Relaxed structures: Ir(111) on PbWO4(001) (scheelite structure)

The metal film is strained to fit the substrate, and the learned potential PET-MAD placed it. DFT then relaxed the substrate's upper half and the film's two nearest planes, with the rest of the film rigid.

The interface (56 Ir, 48 O, 12 Pb and 12 W atoms), relaxed in r2SCAN+rVV10:
128
Lattice="5.4524 0 0 0 16.3571 0 0 0 30.5258" pbc="T T F"
O 4.527 1.806 5.535
O 0.745 4.11 5.5
O 4.527 7.258 5.535
O 0.745 9.562 5.5
O 4.527 12.71 5.535
O 0.745 15.014 5.5
Pb 2.811 0.134 6.462
W 0.048 2.879 6.525
Pb 2.811 5.586 6.462
W 0.048 8.331 6.525
Pb 2.811 11.039 6.462
W 0.048 13.783 6.525
O 1.441 1.945 7.264
O 1.441 7.397 7.264
O 1.441 12.85 7.264
O 4.336 3.741 7.633
O 4.336 9.194 7.633
O 4.336 14.646 7.633
O 4.264 0.895 8.341
O 4.264 6.348 8.341
O 4.264 11.8 8.341
O 1.381 4.74 8.387
O 1.381 10.192 8.387
O 1.381 15.645 8.387
W 0.021 5.449 9.331
W 0.021 10.901 9.331
W 0.021 16.353 9.331
Pb 2.777 2.765 9.351
Pb 2.777 8.217 9.351
Pb 2.777 13.67 9.351
O 0.785 1.264 10.332
O 4.668 4.189 10.332
O 0.785 6.716 10.332
O 4.668 9.641 10.332
O 0.785 12.168 10.332
O 4.668 15.094 10.332
O 3.568 1.169 11.317
O 1.975 4.214 11.442
O 1.897 9.771 11.361
O 3.522 12.138 11.361
O 1.905 15.221 11.387
O 3.487 6.756 11.479
Pb 0.049 2.684 12.341
Pb 0.042 8.224 12.318
Pb 0.042 13.668 12.319
W 2.785 0.013 12.423
W 2.805 10.904 12.413
W 2.754 5.456 12.458
O 4.189 10.114 13.225
O 3.98 15.366 13.317
O 1.562 0.911 13.436
O 4.032 4.663 13.429
O 1.526 6.212 13.517
O 1.795 11.902 13.553
O 3.966 1.676 13.936
O 1.734 9.125 13.918
O 1.489 14.511 14.132
O 4.244 12.76 14.375
O 1.408 3.394 14.502
O 4.065 7.494 14.68
W 2.704 13.502 14.995
W 2.7 2.264 15.058
W 2.655 8.415 15.256
Pb 0.008 5.35 15.441
Pb 5.413 10.988 15.611
Pb 0.012 16.036 15.717
O 2.169 0.91 16.135
O 3.703 3.232 16.177
O 1.462 7.414 16.158
O 3.151 9.905 16.16
O 1.863 12.443 16.179
O 3.345 14.682 16.188
Ir 2.244 0.751 18.29
Ir 3.777 3.068 18.293
Ir 5.359 5.383 18.348
Ir 1.427 7.69 18.286
Ir 3.031 10.036 18.295
Ir 1.862 12.418 18.309
Ir 4.604 12.385 18.34
Ir 0.644 14.734 18.323
Ir 3.382 14.71 18.291
Ir 4.985 0.745 18.359
Ir 1.045 3.064 18.373
Ir 2.66 5.406 18.387
Ir 4.191 7.686 18.364
Ir 0.301 10.049 18.359
Ir 0.917 1.496 20.522
Ir 3.617 1.494 20.496
Ir 2.454 3.826 20.518
Ir 5.167 3.814 20.534
Ir 1.303 6.172 20.533
Ir 4.024 6.169 20.543
Ir 0.137 8.505 20.513
Ir 2.845 8.501 20.494
Ir 1.709 10.847 20.492
Ir 4.412 10.844 20.513
Ir 0.528 13.18 20.516
Ir 3.242 13.182 20.497
Ir 2.08 15.521 20.476
Ir 4.798 15.514 20.511
Ir 2.291 2.268 22.692
Ir 5.017 2.268 22.692
Ir 1.122 4.605 22.692
Ir 3.848 4.605 22.692
Ir 2.68 6.942 22.692
Ir 5.406 6.942 22.692
Ir 1.512 9.278 22.692
Ir 4.238 9.278 22.692
Ir 0.343 11.615 22.692
Ir 3.069 11.615 22.692
Ir 1.901 13.952 22.692
Ir 4.627 13.952 22.692
Ir 0.733 16.289 22.692
Ir 3.459 16.289 22.692
Ir 2.161 0.71 24.906
Ir 4.887 0.71 24.906
Ir 0.992 3.047 24.906
Ir 3.719 3.047 24.906
Ir 2.55 5.384 24.906
Ir 5.276 5.384 24.906
Ir 1.382 7.721 24.906
Ir 4.108 7.721 24.906
Ir 0.213 10.057 24.906
Ir 2.94 10.057 24.906
Ir 1.771 12.394 24.906
Ir 4.497 12.394 24.906
Ir 0.603 14.731 24.906
Ir 3.329 14.731 24.906

The substrate's slab alone (48 O, 12 Pb and 12 W atoms), relaxed in r2SCAN+rVV10:
72
Lattice="5.4524 0 0 0 16.3571 0 0 0 30.5258" pbc="T T F"
O 4.527 1.806 5.535
O 0.745 4.11 5.5
O 4.527 7.258 5.535
O 0.745 9.562 5.5
O 4.527 12.71 5.535
O 0.745 15.014 5.5
Pb 2.811 0.134 6.462
W 0.048 2.879 6.525
Pb 2.811 5.586 6.462
W 0.048 8.331 6.525
Pb 2.811 11.039 6.462
W 0.048 13.783 6.525
O 1.441 1.945 7.264
O 1.441 7.397 7.264
O 1.441 12.85 7.264
O 4.336 3.741 7.633
O 4.336 9.194 7.633
O 4.336 14.646 7.633
O 4.264 0.895 8.341
O 4.264 6.348 8.341
O 4.264 11.8 8.341
O 1.381 4.74 8.387
O 1.381 10.192 8.387
O 1.381 15.645 8.387
W 0.021 5.449 9.331
W 0.021 10.901 9.331
W 0.021 16.353 9.331
Pb 2.777 2.765 9.351
Pb 2.777 8.217 9.351
Pb 2.777 13.67 9.351
O 0.785 1.264 10.332
O 4.668 4.189 10.332
O 0.785 6.716 10.332
O 4.668 9.641 10.332
O 0.785 12.168 10.332
O 4.668 15.094 10.332
O 3.485 1.215 11.433
O 1.972 4.244 11.406
O 3.49 6.676 11.424
O 1.972 9.693 11.401
O 3.487 12.12 11.43
O 1.973 15.142 11.399
Pb 0.035 8.202 12.35
Pb 0.03 2.748 12.361
Pb 0.031 13.651 12.353
W 2.736 5.454 12.46
W 2.732 10.898 12.464
W 2.732 16.346 12.463
O 1.462 0.894 13.389
O 4.072 4.657 13.385
O 1.466 6.346 13.397
O 4.079 10.107 13.385
O 1.461 11.801 13.391
O 4.085 15.559 13.384
O 1.538 9.2 14.15
O 1.548 14.649 14.137
O 1.52 3.728 14.166
O 4.078 1.852 14.317
O 4.068 7.306 14.322
O 4.074 12.754 14.332
Pb 0.028 0.071 15.245
W 2.751 2.799 15.163
W 2.75 8.263 15.161
W 2.751 13.715 15.16
Pb 0.047 5.526 15.259
Pb 0.033 10.971 15.25
O 1.852 1.697 16.178
O 3.542 3.953 16.21
O 1.83 7.175 16.174
O 3.543 9.413 16.209
O 1.821 12.634 16.175
O 3.541 14.869 16.202

The substrate's slab alone (48 O, 12 Pb and 12 W atoms), relaxed in r2SCAN+rVV10:
72
Lattice="5.4524 0 0 0 16.3571 0 0 0 30.5258" pbc="T T F"
O 4.527 1.806 5.535
O 0.745 4.11 5.5
O 4.527 7.258 5.535
O 0.745 9.562 5.5
O 4.527 12.71 5.535
O 0.745 15.014 5.5
Pb 2.811 0.134 6.462
W 0.048 2.879 6.525
Pb 2.811 5.586 6.462
W 0.048 8.331 6.525
Pb 2.811 11.039 6.462
W 0.048 13.783 6.525
O 1.441 1.945 7.264
O 1.441 7.397 7.264
O 1.441 12.85 7.264
O 4.336 3.741 7.633
O 4.336 9.194 7.633
O 4.336 14.646 7.633
O 4.264 0.895 8.341
O 4.264 6.348 8.341
O 4.264 11.8 8.341
O 1.381 4.74 8.387
O 1.381 10.192 8.387
O 1.381 15.645 8.387
W 0.021 5.449 9.331
W 0.021 10.901 9.331
W 0.021 16.353 9.331
Pb 2.777 2.765 9.351
Pb 2.777 8.217 9.351
Pb 2.777 13.67 9.351
O 0.785 1.264 10.332
O 4.668 4.189 10.332
O 0.785 6.716 10.332
O 4.668 9.641 10.332
O 0.785 12.168 10.332
O 4.668 15.094 10.332
O 3.474 1.213 11.445
O 1.965 4.238 11.387
O 3.474 6.665 11.445
O 1.965 9.691 11.387
O 3.474 12.118 11.445
O 1.965 15.143 11.387
Pb 0.038 2.748 12.35
Pb 0.038 8.201 12.35
Pb 0.038 13.653 12.35
W 2.726 5.43 12.467
W 2.726 10.882 12.467
W 2.726 16.335 12.467
O 1.477 0.898 13.409
O 4.096 4.669 13.376
O 1.477 6.35 13.409
O 4.096 10.121 13.376
O 1.477 11.802 13.409
O 4.096 15.573 13.376
O 1.581 3.751 14.092
O 1.581 9.203 14.092
O 1.581 14.656 14.092
O 4.117 1.883 14.386
O 4.117 7.336 14.386
O 4.117 12.788 14.386
W 2.762 2.846 15.162
W 2.762 8.299 15.162
W 2.762 13.751 15.162
Pb 0.061 0.099 15.258
Pb 0.061 5.552 15.258
Pb 0.061 11.004 15.258
O 1.806 1.781 16.169
O 3.501 4.034 16.206
O 1.806 7.233 16.169
O 3.501 9.486 16.206
O 1.806 12.686 16.169
O 3.501 14.939 16.206

The strained film alone (56 Ir atoms), relaxed in r2SCAN+rVV10:
56
Lattice="5.4524 0 0 0 16.3571 0 0 0 30.5258" pbc="T T F"
Ir 1.498 0.465 18.33
Ir 4.224 0.465 18.33
Ir 0.329 2.802 18.33
Ir 3.055 2.802 18.33
Ir 1.887 5.139 18.33
Ir 4.613 5.139 18.33
Ir 0.719 7.476 18.33
Ir 3.445 7.476 18.33
Ir 2.277 9.812 18.33
Ir 5.003 9.812 18.33
Ir 1.108 12.149 18.33
Ir 3.834 12.149 18.33
Ir 2.666 14.486 18.33
Ir 5.392 14.486 18.33
Ir 0.155 1.244 20.502
Ir 2.881 1.244 20.502
Ir 1.713 3.58 20.502
Ir 4.439 3.58 20.502
Ir 0.544 5.917 20.502
Ir 3.271 5.917 20.502
Ir 2.102 8.254 20.502
Ir 4.828 8.254 20.502
Ir 0.934 10.591 20.502
Ir 3.66 10.591 20.502
Ir 2.492 12.927 20.502
Ir 5.218 12.927 20.502
Ir 1.323 15.264 20.502
Ir 4.05 15.264 20.502
Ir 1.543 2.023 22.673
Ir 4.269 2.023 22.673
Ir 0.374 4.36 22.673
Ir 3.1 4.36 22.673
Ir 1.932 6.697 22.673
Ir 4.658 6.697 22.673
Ir 0.764 9.033 22.673
Ir 3.49 9.033 22.673
Ir 2.322 11.37 22.673
Ir 5.048 11.37 22.673
Ir 1.153 13.707 22.673
Ir 3.879 13.707 22.673
Ir 2.711 16.044 22.673
Ir 5.437 16.044 22.673
Ir 1.413 0.466 24.887
Ir 4.139 0.466 24.887
Ir 0.244 2.802 24.887
Ir 2.971 2.802 24.887
Ir 1.802 5.139 24.887
Ir 4.528 5.139 24.887
Ir 0.634 7.476 24.887
Ir 3.36 7.476 24.887
Ir 2.192 9.812 24.887
Ir 4.918 9.812 24.887
Ir 1.023 12.149 24.887
Ir 3.749 12.149 24.887
Ir 2.581 14.486 24.887
Ir 5.307 14.486 24.887
